Relaxed structures from a DFT study of an N vacancy near the interface of pseudomorphic Al0.25Ga0.75N on GaN(0001)

They can include metastable forms and reference structures, such as a clean host or a free molecule. Learned potentials proposed many of the starting structures, and made any amorphous part.

A periodic cell (Al20Ga140N159, charge -2, net moment 1 μB), relaxed in HSE06:
319
Lattice="12.7344 0 0 0 11.0283 0 0 0 25.7721" pbc="T T T"
N 0.015 1.843 0.713
N 3.204 1.785 0.67
N 6.383 1.863 0.719
N 9.559 1.908 0.676
N 4.735 4.526 0.68
N 1.584 4.574 0.704
N 11.148 4.609 0.715
N 3.129 7.348 0.679
N 0.013 7.354 0.665
N 9.638 7.395 0.707
N 4.891 10.016 0.749
N 1.631 10.098 0.713
N 11.184 10.142 0.715
N 8.047 10.192 0.71
N 7.922 4.741 0.75
Ga 4.87 6.472 1.065
Ga 1.609 0.905 1.337
Ga 4.819 0.871 1.336
Ga 7.985 0.968 1.344
Ga 11.14 0.954 1.337
Ga 3.178 3.636 1.329
Ga 6.362 3.723 1.341
Ga 12.729 3.676 1.349
Ga 9.519 3.754 1.343
Ga 1.591 6.421 1.33
Ga 11.171 6.447 1.343
Ga 0.03 9.185 1.332
Ga 3.238 9.163 1.339
Ga 9.595 9.222 1.349
Ga 7.914 6.727 1.394
Ga 6.604 9.032 1.398
N 4.828 6.461 3.175
N 1.606 0.924 3.294
N 4.789 0.928 3.292
N 7.979 0.943 3.303
N 11.153 0.935 3.294
N 0.008 3.683 3.301
N 3.192 3.679 3.286
N 6.381 3.688 3.296
N 9.562 3.694 3.298
N 1.61 6.435 3.287
N 11.168 6.446 3.302
N 0.02 9.196 3.291
N 3.205 9.197 3.293
N 9.577 9.209 3.309
N 7.993 6.446 3.355
N 6.394 9.223 3.361
Ga 0.015 1.845 3.929
Ga 3.201 1.845 3.924
Ga 6.378 1.854 3.925
Ga 9.566 1.86 3.933
Ga 1.606 4.6 3.922
Ga 4.79 4.638 3.872
Ga 7.97 4.613 3.929
Ga 11.153 4.609 3.932
Ga 3.235 7.344 3.873
Ga 0.027 7.36 3.931
Ga 6.383 7.365 3.927
Ga 9.578 7.37 3.946
Ga 1.615 10.11 3.923
Ga 4.796 10.12 3.928
Ga 7.986 10.133 3.948
Ga 11.167 10.123 3.929
N 0.013 1.845 5.887
N 3.196 1.846 5.883
N 6.377 1.848 5.886
N 9.566 1.85 5.891
N 1.602 4.601 5.881
N 4.785 4.612 5.854
N 7.97 4.6 5.894
N 11.155 4.604 5.891
N 0.017 7.361 5.888
N 3.204 7.354 5.854
N 6.375 7.359 5.895
N 9.572 7.366 5.904
N 1.607 10.115 5.883
N 4.784 10.12 5.893
N 7.981 10.125 5.905
N 11.161 10.121 5.889
Ga 1.606 0.925 6.517
Ga 4.786 0.927 6.52
Ga 7.97 0.934 6.525
Ga 11.156 0.929 6.523
Ga 0.013 3.684 6.52
Ga 3.2 3.688 6.504
Ga 6.37 3.69 6.509
Ga 9.56 3.687 6.525
Ga 1.614 6.442 6.506
Ga 4.786 6.439 6.513
Ga 7.971 6.442 6.515
Ga 11.16 6.442 6.526
Ga 0.016 9.199 6.52
Ga 3.198 9.189 6.509
Ga 6.379 9.2 6.513
Ga 9.569 9.203 6.532
N 1.6 0.923 8.476
N 4.783 0.925 8.479
N 7.966 0.928 8.483
N 11.151 0.925 8.481
N 0.009 3.681 8.481
N 3.193 3.682 8.468
N 6.371 3.683 8.475
N 9.559 3.682 8.483
N 1.603 6.438 8.47
N 4.782 6.437 8.475
N 7.968 6.439 8.478
N 11.153 6.438 8.483
N 0.009 9.196 8.479
N 3.191 9.191 8.475
N 6.376 9.197 8.477
N 9.562 9.198 8.49
Ga 0.009 1.841 9.114
Ga 3.191 1.845 9.107
Ga 6.373 1.845 9.112
Ga 9.558 1.844 9.114
Ga 1.603 4.601 9.107
Ga 4.78 4.601 9.111
Ga 7.965 4.602 9.111
Ga 11.15 4.6 9.116
Ga 0.012 7.356 9.11
Ga 3.192 7.354 9.111
Ga 6.374 7.357 9.106
Ga 9.559 7.355 9.114
Ga 1.601 10.113 9.111
Ga 4.783 10.113 9.108
Ga 7.964 10.117 9.114
Ga 11.154 10.116 9.118
N 0.002 1.837 11.074
N 3.185 1.841 11.066
N 6.369 1.838 11.074
N 9.553 1.84 11.072
N 1.596 4.598 11.07
N 4.774 4.598 11.072
N 7.962 4.598 11.073
N 11.142 4.598 11.076
N 0.003 7.354 11.068
N 3.185 7.351 11.073
N 6.368 7.354 11.066
N 9.553 7.351 11.076
N 1.592 10.112 11.072
N 4.779 10.112 11.071
N 7.958 10.113 11.075
N 11.148 10.113 11.078
Ga 1.596 0.922 11.708
Ga 4.774 0.922 11.707
Ga 7.962 0.922 11.71
Ga 11.142 0.922 11.713
Ga 0.002 3.678 11.697
Ga 3.184 3.675 11.708
Ga 6.368 3.678 11.698
Ga 9.551 3.676 11.71
Ga 1.591 6.435 11.709
Ga 4.779 6.436 11.708
Ga 7.957 6.436 11.709
Ga 11.146 6.436 11.71
Ga 0.002 9.189 11.71
Ga 3.185 9.191 11.697
Ga 6.368 9.189 11.708
Ga 9.552 9.192 11.699
N 6.364 3.674 13.65
N 12.73 3.674 13.649
N 3.18 9.188 13.649
N 1.618 0.934 13.673
N 4.742 0.934 13.672
N 7.986 0.934 13.675
N 11.108 0.935 13.677
N 3.18 3.638 13.673
N 9.547 3.639 13.675
N 1.557 6.449 13.674
N 4.802 6.448 13.673
N 7.925 6.449 13.674
N 11.169 6.449 13.675
N 6.364 9.153 13.674
N 9.547 9.189 13.651
N 12.73 9.153 13.675
Al 3.18 1.834 14.273
Ga 6.363 1.837 14.288
Al 9.546 1.836 14.277
Ga 12.73 1.838 14.289
Ga 1.585 4.591 14.286
Ga 4.773 4.591 14.287
Ga 7.953 4.592 14.288
Ga 11.14 4.592 14.289
Ga 3.179 7.352 14.287
Al 6.363 7.35 14.274
Ga 9.546 7.353 14.289
Al 12.729 7.35 14.274
Ga 1.589 10.106 14.287
Ga 4.77 10.106 14.286
Ga 7.957 10.106 14.29
Ga 11.136 10.106 14.291
N 3.175 1.829 16.169
N 9.541 1.833 16.174
N 6.359 1.866 16.248
N 12.724 1.868 16.248
N 1.55 4.571 16.245
N 4.797 4.57 16.247
N 7.919 4.573 16.247
N 11.162 4.573 16.249
N 6.358 7.347 16.17
N 12.721 7.348 16.17
N 3.173 7.383 16.246
N 9.54 7.383 16.249
N 1.612 10.087 16.246
N 4.737 10.086 16.245
N 7.981 10.086 16.249
N 11.101 10.087 16.251
Ga 1.589 0.917 16.849
Ga 3.172 3.659 16.844
Al 6.36 3.668 16.843
Al 12.722 3.67 16.846
Ga 1.571 6.431 16.843
Ga 4.772 6.431 16.846
Ga 7.941 6.432 16.849
Al 3.175 9.187 16.842
Ga 6.358 9.177 16.849
Ga 12.724 9.177 16.849
Ga 4.76 0.916 16.85
Ga 7.957 0.916 16.855
Ga 11.125 0.918 16.853
Ga 9.539 3.663 16.853
Ga 11.137 6.432 16.852
Al 9.54 9.184 16.851
N 6.359 3.663 18.733
N 12.716 3.667 18.737
N 3.172 9.188 18.732
N 9.535 9.181 18.745
N 1.61 0.929 18.807
N 4.732 0.926 18.808
N 7.979 0.927 18.814
N 11.095 0.931 18.811
N 3.165 3.623 18.799
N 9.534 3.631 18.811
N 1.537 6.442 18.798
N 4.791 6.441 18.803
N 7.91 6.444 18.805
N 11.155 6.445 18.81
N 6.354 9.143 18.806
N 12.72 9.146 18.807
Al 3.171 1.823 19.411
Ga 6.354 1.836 19.417
Al 9.535 1.832 19.418
Ga 12.72 1.838 19.414
Ga 1.569 4.58 19.406
Ga 4.767 4.571 19.395
Ga 7.936 4.587 19.419
Ga 11.132 4.583 19.416
Al 6.351 7.343 19.408
Al 12.714 7.344 19.409
Ga 3.159 7.356 19.393
Ga 9.529 7.351 19.423
Ga 1.585 10.097 19.412
Ga 4.759 10.093 19.419
Ga 7.948 10.094 19.425
Ga 11.121 10.098 19.416
N 3.172 1.813 21.298
N 9.532 1.835 21.306
N 4.788 4.541 21.339
N 6.34 7.337 21.291
N 12.707 7.344 21.294
N 3.144 7.388 21.338
N 6.352 1.862 21.373
N 12.719 1.865 21.37
N 1.54 4.562 21.359
N 7.905 4.577 21.376
N 11.153 4.567 21.371
N 9.519 7.379 21.381
N 1.609 10.08 21.367
N 4.737 10.071 21.377
N 7.967 10.075 21.384
N 11.092 10.084 21.372
Ga 4.735 6.408 21.912
Ga 1.584 0.91 21.977
Ga 4.758 0.902 21.989
Ga 7.95 0.912 21.985
Ga 11.117 0.919 21.982
Ga 3.163 3.645 21.965
Al 6.351 3.665 21.977
Ga 9.524 3.667 21.99
Al 12.714 3.667 21.976
Ga 1.558 6.425 21.963
Ga 7.911 6.437 22.006
Ga 11.125 6.43 21.979
Ga 6.35 9.147 22.009
Al 3.171 9.179 21.974
Al 9.534 9.182 21.985
Ga 12.718 9.172 21.977
N 4.705 6.388 23.821
N 1.612 0.922 23.928
N 4.742 0.906 23.945
N 7.983 0.931 23.932
N 11.091 0.943 23.934
N 3.151 3.595 23.913
N 6.357 3.668 23.865
N 9.518 3.651 23.944
N 12.71 3.667 23.864
N 1.515 6.433 23.909
N 11.148 6.45 23.925
N 12.725 9.144 23.929
N 3.181 9.18 23.862
N 9.545 9.19 23.868
N 7.862 6.472 23.972
N 6.359 9.085 23.977
Al 3.179 1.805 24.548
Ga 6.362 1.839 24.544
Ga 12.726 1.837 24.536
Ga 1.571 4.576 24.527
Ga 4.744 4.556 24.514
Ga 11.128 4.594 24.539
Ga 3.14 7.338 24.512
Al 12.711 7.344 24.544
Ga 1.596 10.091 24.538
Ga 11.131 10.108 24.54
Al 9.533 1.85 24.554
Ga 7.919 4.622 24.578
Al 6.206 7.253 24.596
Ga 9.524 7.362 24.551
Ga 4.785 10.064 24.577
Ga 7.956 10.094 24.554

A periodic cell (Al40Ga280N319, charge +3), relaxed in HSE06:
639
Lattice="12.7344 11.0283 0 -12.7344 11.0283 0 0 0 25.7721" pbc="T T T"
N 0.004 1.84 0.705
N -4.777 4.593 0.705
N -1.586 4.599 0.704
N 1.593 4.596 0.707
N 4.782 4.581 0.695
N -6.368 7.351 0.661
N -3.19 7.355 0.704
N -0.015 7.361 0.656
N 3.173 7.366 0.695
N -11.141 10.105 0.704
N -7.96 10.106 0.705
N -4.777 10.106 0.705
N -1.596 10.105 0.704
N 1.596 10.106 0.707
N 4.758 10.112 0.695
N 7.974 10.112 0.695
N 11.136 10.107 0.707
N -9.551 12.849 0.656
N -3.186 12.849 0.656
N -6.368 12.873 0.707
N -0.006 12.868 0.705
N 3.166 12.876 0.656
N 6.366 12.865 0.707
N 9.566 12.876 0.657
N -4.784 15.609 0.695
N -1.596 15.624 0.707
N 1.584 15.627 0.704
N 4.775 15.621 0.705
N -3.176 18.394 0.695
N 0.013 18.389 0.656
N 3.187 18.384 0.704
Ga 3.142 3.611 1.336
Ga -3.18 3.688 1.333
Ga -0.011 3.671 1.347
Ga -4.785 6.438 1.332
Ga -1.606 6.438 1.333
Ga 1.514 6.429 1.336
Ga -9.548 9.188 1.345
Ga -6.368 9.179 1.333
Ga -3.189 9.188 1.345
Ga -0.01 9.191 1.335
Ga -11.144 11.937 1.334
Ga -7.961 11.935 1.335
Ga -4.776 11.935 1.335
Ga -1.593 11.937 1.334
Ga 1.585 11.954 1.335
Ga 4.739 12.017 1.335
Ga 7.993 12.017 1.335
Ga 11.147 11.954 1.335
Ga -3.145 14.639 1.336
Ga 0.009 14.699 1.347
Ga 3.177 14.716 1.333
Ga 6.366 14.72 1.347
Ga -1.516 17.458 1.336
Ga 1.603 17.466 1.333
Ga 4.782 17.466 1.332
Ga 0.008 20.219 1.335
Ga 3.162 9.203 1.368
Ga 9.57 9.203 1.368
Ga -6.368 14.68 1.369
Ga 4.424 6.231 1.474
Ga 6.366 9.597 1.474
Ga -4.426 17.259 1.474
N -3.184 3.674 3.287
N 0.001 3.678 3.296
N 3.186 3.676 3.285
N -4.779 6.433 3.287
N -1.591 6.434 3.287
N 1.592 6.436 3.285
N 4.768 6.43 3.302
N -9.552 9.19 3.296
N -6.368 9.188 3.288
N -3.185 9.19 3.296
N -0.001 9.188 3.289
N 3.181 9.191 3.305
N 6.366 9.198 3.302
N 9.55 9.191 3.305
N -11.142 11.949 3.288
N -7.962 11.949 3.289
N -4.774 11.949 3.289
N -1.595 11.949 3.288
N 1.592 11.949 3.288
N 4.772 11.945 3.285
N 7.96 11.945 3.285
N 11.14 11.949 3.288
N -6.368 14.704 3.305
N -3.189 14.704 3.285
N -0.003 14.706 3.296
N 3.182 14.702 3.287
N 6.366 14.702 3.295
N -4.77 17.458 3.302
N -1.595 17.465 3.285
N 1.588 17.463 3.287
N 4.776 17.461 3.287
N -0.002 20.216 3.288
Ga 0.002 1.839 3.935
Ga -4.776 4.599 3.933
Ga -1.595 4.598 3.934
Ga 1.586 4.593 3.94
Ga -6.368 7.351 3.934
Ga -3.188 7.351 3.932
Ga -0.013 7.356 3.942
Ga 6.366 7.353 3.936
Ga -11.139 10.108 3.934
Ga -7.959 10.104 3.933
Ga -4.778 10.104 3.933
Ga -1.597 10.108 3.934
Ga 1.573 10.119 3.941
Ga 11.159 10.119 3.941
Ga -6.368 12.846 3.941
Ga -9.553 12.854 3.942
Ga -3.184 12.854 3.942
Ga -0.004 12.867 3.935
Ga 3.174 12.876 3.941
Ga 6.366 12.874 3.939
Ga 9.558 12.876 3.941
Ga -1.588 15.621 3.94
Ga 1.592 15.626 3.934
Ga 4.773 15.627 3.933
Ga 0.011 18.384 3.941
Ga 3.186 18.38 3.932
Ga 4.774 4.555 3.974
Ga 3.147 7.373 3.974
Ga 4.739 10.13 3.974
Ga 7.993 10.13 3.974
Ga -4.777 15.583 3.974
Ga -3.15 18.401 3.974
N -0.001 1.838 5.885
N -4.776 4.594 5.883
N -1.592 4.595 5.884
N 1.593 4.597 5.886
N 4.775 4.595 5.9
N -6.368 7.352 5.885
N -3.184 7.352 5.883
N 0.001 7.352 5.888
N 3.183 7.353 5.9
N 6.366 7.352 5.867
N -11.145 10.11 5.885
N -7.96 10.111 5.884
N -4.777 10.111 5.884
N -1.592 10.11 5.885
N 1.591 10.109 5.888
N 4.774 10.109 5.9
N 7.958 10.109 5.9
N 11.141 10.109 5.888
N -9.551 12.868 5.888
N -6.368 12.867 5.888
N -3.185 12.868 5.888
N -0.001 12.866 5.885
N 3.183 12.865 5.887
N 6.366 12.863 5.885
N 9.549 12.865 5.887
N -4.777 15.624 5.9
N -1.596 15.625 5.886
N 1.59 15.623 5.884
N 4.774 15.622 5.883
N -3.185 18.382 5.9
N -0.003 18.38 5.888
N 3.182 18.38 5.883
Ga -3.185 3.679 6.529
Ga -0.004 3.676 6.53
Ga 3.175 3.672 6.541
Ga -4.777 6.434 6.526
Ga -1.596 6.433 6.529
Ga 1.583 6.429 6.541
Ga 4.774 6.433 6.542
Ga -9.551 9.189 6.527
Ga -6.368 9.189 6.527
Ga -3.186 9.189 6.527
Ga -0.005 9.191 6.533
Ga 3.174 9.195 6.549
Ga 6.366 9.191 6.542
Ga 9.558 9.195 6.549
Ga -11.145 11.946 6.53
Ga -7.961 11.943 6.532
Ga -4.776 11.943 6.532
Ga -1.592 11.946 6.53
Ga 1.589 11.95 6.533
Ga 11.143 11.95 6.533
Ga 4.774 11.957 6.541
Ga 7.958 11.957 6.541
Ga -6.368 14.695 6.549
Ga -3.178 14.7 6.541
Ga 0.001 14.704 6.53
Ga 3.183 14.708 6.529
Ga 6.366 14.708 6.529
Ga -4.776 17.461 6.542
Ga -1.585 17.458 6.541
Ga 1.594 17.461 6.529
Ga 4.775 17.462 6.526
Ga 0.002 20.219 6.533
N -3.184 3.676 8.479
N 0 3.677 8.482
N 3.183 3.678 8.485
N -4.776 6.433 8.477
N -1.592 6.433 8.479
N 1.592 6.433 8.485
N 4.777 6.435 8.484
N -9.552 9.191 8.48
N -6.368 9.191 8.477
N -3.185 9.191 8.48
N 0 9.191 8.481
N 3.183 9.19 8.492
N 6.366 9.188 8.484
N 9.549 9.19 8.492
N -11.144 11.948 8.479
N -7.96 11.948 8.481
N -4.777 11.948 8.481
N -1.593 11.948 8.479
N 1.591 11.947 8.481
N 4.775 11.946 8.485
N 7.957 11.946 8.485
N 11.141 11.947 8.481
N -6.368 14.705 8.492
N -3.185 14.706 8.485
N -0.002 14.705 8.482
N 3.182 14.704 8.479
N 6.366 14.703 8.48
N -4.779 17.463 8.484
N -1.595 17.461 8.485
N 1.59 17.461 8.479
N 4.774 17.461 8.477
N -0.002 20.219 8.481
Ga 0 1.837 9.122
Ga -4.775 4.597 9.12
Ga -1.595 4.596 9.121
Ga 1.59 4.595 9.128
Ga 4.772 4.595 9.131
Ga -6.368 7.352 9.116
Ga -3.186 7.351 9.119
Ga -0.003 7.353 9.122
Ga 3.181 7.351 9.131
Ga 6.366 7.352 9.133
Ga -11.143 10.11 9.121
Ga -7.959 10.108 9.12
Ga -4.778 10.108 9.12
Ga -1.594 10.11 9.121
Ga 1.586 10.112 9.128
Ga 4.775 10.111 9.131
Ga 7.957 10.111 9.131
Ga 11.146 10.112 9.128
Ga -9.552 12.865 9.123
Ga -6.368 12.862 9.128
Ga -3.185 12.865 9.123
Ga -0.002 12.865 9.122
Ga 3.181 12.868 9.122
Ga 6.366 12.868 9.127
Ga 9.551 12.868 9.123
Ga -4.775 15.624 9.131
Ga -1.592 15.623 9.128
Ga 1.592 15.625 9.121
Ga 4.773 15.625 9.12
Ga -3.184 18.379 9.131
Ga 0.001 18.381 9.122
Ga 3.183 18.379 9.119
N -0.001 1.835 11.075
N -4.774 4.596 11.072
N -1.595 4.596 11.074
N 1.593 4.597 11.079
N 4.772 4.598 11.082
N -3.184 7.35 11.072
N 3.184 7.349 11.082
N -6.368 7.352 11.066
N 0 7.352 11.071
N 6.366 7.352 11.079
N -11.146 10.111 11.074
N -7.958 10.111 11.073
N -4.779 10.111 11.073
N -1.59 10.111 11.074
N 1.589 10.11 11.079
N 4.778 10.11 11.082
N 7.954 10.109 11.082
N 11.143 10.11 11.079
N -9.552 12.867 11.072
N -6.368 12.865 11.079
N -3.185 12.867 11.072
N -0.001 12.864 11.075
N 3.183 12.866 11.072
N 6.366 12.863 11.079
N 9.549 12.866 11.072
N -4.775 15.627 11.082
N -1.596 15.625 11.079
N 1.593 15.625 11.074
N 4.772 15.624 11.072
N -3.187 18.378 11.082
N -0.002 18.38 11.071
N 3.182 18.378 11.072
Ga -3.185 3.675 11.714
Ga -0.003 3.676 11.704
Ga 3.182 3.673 11.719
Ga -4.779 6.435 11.711
Ga -1.592 6.434 11.713
Ga 1.588 6.435 11.719
Ga 4.776 6.435 11.725
Ga -9.552 9.19 11.701
Ga -6.368 9.187 11.712
Ga -3.185 9.19 11.701
Ga -0.003 9.188 11.716
Ga 3.182 9.191 11.711
Ga 6.366 9.188 11.725
Ga 9.55 9.191 11.711
Ga -11.142 11.948 11.715
Ga -7.962 11.947 11.715
Ga -4.774 11.947 11.715
Ga -1.595 11.948 11.714
Ga 1.592 11.949 11.716
Ga 4.772 11.949 11.719
Ga 7.96 11.949 11.719
Ga 11.14 11.949 11.716
Ga -6.368 14.704 11.711
Ga -3.185 14.702 11.719
Ga 0 14.704 11.704
Ga 3.183 14.703 11.714
Ga 6.366 14.706 11.702
Ga -4.779 17.463 11.725
Ga -1.59 17.463 11.719
Ga 1.59 17.463 11.713
Ga 4.776 17.463 11.711
Ga 0 20.216 11.716
N -0.002 3.676 13.65
N -9.552 9.19 13.648
N -3.185 9.19 13.648
N -0.001 14.704 13.65
N 6.366 14.705 13.649
N -3.185 3.642 13.672
N 3.184 3.643 13.679
N -4.807 6.451 13.67
N -1.563 6.451 13.672
N 1.562 6.452 13.679
N 4.806 6.452 13.685
N -6.368 9.155 13.671
N -0.001 9.156 13.674
N 3.184 9.19 13.659
N 6.366 9.154 13.685
N 9.548 9.19 13.659
N -11.114 11.965 13.673
N -7.99 11.964 13.674
N -4.747 11.964 13.674
N -1.623 11.965 13.673
N 1.621 11.965 13.674
N 4.744 11.963 13.679
N 7.988 11.963 13.679
N 11.111 11.965 13.674
N -6.368 14.706 13.659
N -3.186 14.671 13.679
N 3.183 14.67 13.672
N -4.808 17.48 13.685
N -1.565 17.48 13.679
N 1.56 17.479 13.672
N 4.804 17.479 13.67
N -0.001 20.184 13.674
Ga -0.001 1.84 14.288
Ga -4.778 4.596 14.286
Ga -1.592 4.595 14.287
Ga 1.587 4.594 14.288
Ga 4.775 4.595 14.297
Al -6.368 7.352 14.272
Ga -3.186 7.354 14.286
Al -0.003 7.353 14.274
Ga 3.183 7.353 14.297
Al 6.366 7.352 14.288
Ga -11.141 10.108 14.287
Ga -7.961 10.107 14.286
Ga -4.776 10.107 14.286
Ga -1.596 10.108 14.287
Ga 1.59 10.11 14.288
Ga 4.774 10.109 14.297
Ga 7.958 10.109 14.297
Ga 11.142 10.11 14.289
Al -9.552 12.865 14.274
Ga -6.368 12.866 14.288
Al -3.185 12.865 14.274
Ga -0.002 12.868 14.288
Al 3.182 12.868 14.274
Ga 6.366 12.871 14.288
Al 9.55 12.868 14.274
Ga -4.778 15.624 14.297
Ga -1.59 15.622 14.288
Ga 1.59 15.623 14.287
Ga 4.776 15.624 14.286
Ga -3.185 18.381 14.297
Al 0 18.381 14.274
Ga 3.183 18.382 14.286
N -0.001 1.873 16.245
N -4.807 4.579 16.244
N -1.563 4.578 16.244
N 1.559 4.577 16.246
N -6.368 7.352 16.167
N -3.185 7.387 16.243
N -0.002 7.353 16.17
N 6.366 7.352 16.192
N -11.113 10.092 16.244
N -7.99 10.091 16.244
N -4.747 10.091 16.244
N -1.624 10.091 16.244
N 1.62 10.093 16.246
N 11.112 10.093 16.246
N -9.552 12.865 16.171
N -6.368 12.9 16.246
N -3.185 12.865 16.171
N -0.001 12.901 16.245
N 3.182 12.867 16.171
N 6.366 12.904 16.246
N 9.55 12.867 16.171
N -1.561 15.605 16.246
N 1.561 15.606 16.244
N 4.804 15.607 16.244
N 0 18.381 16.17
N 3.183 18.416 16.243
N 4.804 4.582 16.261
N 3.186 7.385 16.261
N 4.748 10.091 16.261
N 7.984 10.091 16.261
N -4.806 15.61 16.261
N -3.188 18.413 16.261
Ga -3.186 3.671 16.842
Al -0.004 3.675 16.839
Ga 3.177 3.664 16.841
Ga -4.784 6.439 16.842
Ga -1.589 6.438 16.842
Ga 1.577 6.435 16.841
Al -9.551 9.19 16.838
Ga -6.368 9.181 16.842
Al -3.186 9.189 16.839
Ga -0.004 9.182 16.842
Al 3.178 9.193 16.84
Al 9.554 9.193 16.839
Ga -11.137 11.95 16.842
Ga -7.968 11.948 16.842
Ga -4.769 11.948 16.842
Ga -1.599 11.95 16.842
Ga 1.597 11.953 16.843
Ga 4.767 11.958 16.841
Ga 7.965 11.958 16.841
Ga 11.135 11.953 16.843
Al -6.368 14.699 16.839
Ga -3.18 14.692 16.841
Al 0.001 14.704 16.839
Ga 3.183 14.699 16.842
Al 6.366 14.709 16.839
Ga -1.58 17.463 16.841
Ga 1.586 17.466 16.842
Ga 4.782 17.467 16.842
Ga 0.001 20.211 16.842
Ga 4.784 6.439 16.863
Ga 6.366 9.179 16.863
Ga -4.786 17.467 16.863
N -0.003 3.676 18.735
N -9.551 9.19 18.733
N -3.185 9.189 18.733
N 3.176 9.194 18.736
N 9.556 9.194 18.736
N -6.368 14.696 18.736
N 0.001 14.704 18.735
N 6.366 14.707 18.735
N -3.185 3.642 18.803
N 3.177 3.634 18.803
N 1.552 6.449 18.803
N -4.81 6.453 18.802
N -1.563 6.452 18.802
N 4.813 6.455 18.849
N 6.366 9.146 18.85
N -6.368 9.152 18.802
N -0.003 9.153 18.804
N -11.113 11.964 18.803
N -7.993 11.963 18.804
N -4.743 11.963 18.804
N -1.624 11.964 18.803
N 1.623 11.968 18.804
N 4.741 11.974 18.803
N 7.991 11.974 18.803
N 11.109 11.968 18.804
N -3.179 14.662 18.803
N 3.183 14.67 18.803
N -4.815 17.484 18.849
N -1.554 17.477 18.803
N 1.561 17.48 18.802
N 4.807 17.481 18.802
N 0 20.181 18.804
Ga 0 1.846 19.4
Ga -4.783 4.595 19.4
Ga -1.588 4.594 19.4
Ga 1.579 4.588 19.399
Ga 4.776 4.57 19.385
Al -6.368 7.352 19.4
Ga -3.188 7.36 19.4
Al -0.009 7.353 19.398
Ga 3.162 7.366 19.385
Ga -11.134 10.104 19.399
Ga -7.966 10.101 19.4
Ga -4.771 10.101 19.4
Ga -1.603 10.104 19.4
Ga 1.587 10.111 19.399
Ga 4.752 10.121 19.385
Ga 7.98 10.121 19.385
Ga 11.145 10.111 19.399
Al -9.554 12.858 19.399
Ga -6.368 12.861 19.4
Al -3.183 12.858 19.399
Ga -0.002 12.874 19.4
Al 3.178 12.874 19.399
Ga 6.366 12.882 19.399
Al 9.554 12.874 19.399
Ga -4.779 15.598 19.385
Ga -1.581 15.617 19.399
Ga 1.586 15.622 19.4
Ga 4.781 15.623 19.4
Ga -3.164 18.395 19.385
Al 0.007 18.381 19.398
Ga 3.186 18.388 19.4
Al 6.366 7.352 19.455
N -6.368 7.352 21.293
N -0.011 7.355 21.294
N -9.554 12.856 21.294
N -3.183 12.856 21.294
N 3.175 12.875 21.294
N 9.557 12.875 21.294
N 0.008 18.383 21.294
N 0.001 1.876 21.364
N 4.799 4.546 21.354
N -4.809 4.578 21.363
N -1.559 4.579 21.363
N 1.557 4.575 21.366
N -3.188 7.39 21.362
N 3.152 7.398 21.354
N -11.109 10.088 21.363
N -7.991 10.087 21.363
N -4.745 10.087 21.363
N -1.627 10.088 21.363
N 1.617 10.095 21.365
N 4.72 10.113 21.355
N 8.012 10.113 21.355
N 11.115 10.095 21.365
N -6.368 12.896 21.364
N -0.004 12.904 21.364
N 6.366 12.907 21.366
N -4.801 15.575 21.354
N -1.56 15.604 21.366
N 1.557 15.608 21.363
N 4.806 15.606 21.363
N -3.155 18.426 21.354
N 3.186 18.418 21.362
N 6.366 7.353 21.463
Ga 4.681 6.379 21.888
Ga 6.366 9.299 21.888
Ga -4.683 17.407 21.888
Ga 3.164 3.643 21.958
Ga -3.183 3.678 21.96
Al -0.007 3.674 21.962
Ga -4.786 6.439 21.961
Ga -1.596 6.439 21.96
Ga 1.553 6.433 21.958
Al -9.549 9.188 21.963
Ga -6.368 9.178 21.961
Al -3.187 9.188 21.963
Ga -0.009 9.184 21.959
Al 3.167 9.2 21.957
Al 9.565 9.2 21.957
Ga -11.14 11.944 21.96
Ga -7.968 11.941 21.96
Ga -4.769 11.941 21.96
Ga -1.597 11.944 21.96
Ga 1.593 11.956 21.96
Ga 4.756 11.981 21.959
Ga 7.976 11.981 21.959
Ga 11.139 11.957 21.959
Al -6.368 14.685 21.957
Ga -3.166 14.672 21.958
Al 0.004 14.703 21.962
Ga 3.181 14.706 21.96
Al 6.366 14.714 21.963
Ga -1.556 17.461 21.958
Ga 1.594 17.467 21.96
Ga 4.784 17.468 21.961
Ga 0.006 20.212 21.959
Al 6.366 7.353 23.777
N -3.184 3.64 23.922
N 3.181 3.633 23.925
N -0.002 3.676 23.861
N 4.78 6.437 23.895
N -4.812 6.453 23.922
N -1.561 6.454 23.921
N 1.553 6.453 23.925
N -6.368 9.149 23.922
N -9.552 9.19 23.86
N -3.185 9.19 23.86
N 0 9.152 23.922
N 3.184 9.19 23.862
N 6.366 9.184 23.895
N 9.548 9.19 23.862
N -11.111 11.965 23.921
N -7.993 11.966 23.923
N -4.744 11.966 23.922
N -1.626 11.965 23.921
N 1.624 11.967 23.923
N 4.738 11.97 23.925
N 7.994 11.97 23.926
N 11.108 11.967 23.923
N -6.368 14.706 23.862
N -3.184 14.662 23.925
N -0.001 14.704 23.861
N 3.182 14.668 23.922
N 6.366 14.706 23.861
N -4.783 17.465 23.895
N -1.556 17.481 23.925
N 1.559 17.482 23.921
N 4.809 17.481 23.922
N -0.002 20.18 23.922
Ga 0.002 1.842 24.52
Ga -4.78 4.597 24.521
Ga -1.59 4.597 24.52
Ga 1.58 4.589 24.517
Ga 4.776 4.578 24.497
Al -6.368 7.351 24.532
Ga -3.19 7.357 24.521
Al -0.013 7.356 24.524
Ga 3.168 7.362 24.497
Ga -11.135 10.105 24.52
Ga -7.963 10.101 24.521
Ga -4.774 10.101 24.522
Ga -1.602 10.105 24.52
Ga 1.584 10.113 24.52
Ga 4.759 10.118 24.497
Ga 7.973 10.117 24.497
Ga 11.148 10.113 24.52
Al -9.553 12.854 24.524
Ga -6.368 12.857 24.52
Al -3.184 12.854 24.524
Ga -0.004 12.871 24.52
Al 3.174 12.876 24.524
Ga 6.366 12.882 24.517
Al 9.558 12.876 24.524
Ga -4.778 15.606 24.497
Ga -1.582 15.617 24.517
Ga 1.588 15.625 24.52
Ga 4.778 15.626 24.521
Ga -3.171 18.391 24.497
Al 0.01 18.384 24.524
Ga 3.187 18.386 24.521
